Relaxed structures: Fm-3m TaN(100) on Fm-3m MgO(100)

1 cell of TaN(100) on 1 of MgO(100), with [01-1] along [011]; the film is strained by −4.6% and −4.6% in the plane and +2.6% along its normal. The learned potential PET-MAD placed the film on the substrate, for up to three pairs of terminations. DFT then relaxed up to 6 Å on each side of the interface, with the rest of the substrate held and the rest of the film rigid, and the same atoms of each slab alone.

The interface (9 Mg, 6 N, 9 O and 6 Ta atoms), relaxed in r2SCAN+rVV10:
30
Lattice="2.9591 0 0 0 2.9591 0 0 0 44.8" pbc="T T F"
Mg 2.956 0 6.83
O 1.477 1.479 6.815
Mg 1.477 1.479 8.919
O 2.956 2.958 8.937
O 1.478 1.479 11.031
Mg 2.957 2.959 11.013
O 0 0 13.113
Mg 1.48 1.48 13.113
Mg 0 0 15.206
O 1.48 1.48 15.206
O 0 0 17.298
Mg 1.48 1.48 17.298
Mg 0 0 19.395
O 1.48 1.48 19.403
O 0.001 0.001 21.502
Mg 1.48 1.48 21.5
Mg 0.001 0.001 23.591
O 1.481 1.481 23.618
N 0.001 0.001 25.696
Ta 1.48 1.48 26.031
Ta 0.002 0.002 27.996
N 1.482 1.482 28.308
N 0.003 0.003 30.211
Ta 1.481 1.482 30.76
Ta 0.128 0.13 33.095
N 1.608 1.61 33.907
N 0.127 0.127 35.914
Ta 1.605 1.605 36.052
Ta 0.127 0.123 38.092
N 1.607 1.605 38.469

The strained slab of Fm-3m TaN(100) alone (6 N and 6 Ta atoms), relaxed in r2SCAN+rVV10:
12
Lattice="2.9591 0 0 0 2.9591 0 0 0 25.6" pbc="T T F"
N 2.87 2.83 6.173
Ta 1.391 1.352 6.595
Ta 2.866 2.823 8.548
N 1.386 1.342 8.805
N 2.865 2.821 10.755
Ta 1.383 1.341 11.306
Ta 2.954 0.004 13.627
N 1.475 1.485 14.439
N 2.953 0.002 16.446
Ta 1.472 1.48 16.584
Ta 2.953 2.957 18.624
N 1.474 1.48 19.001
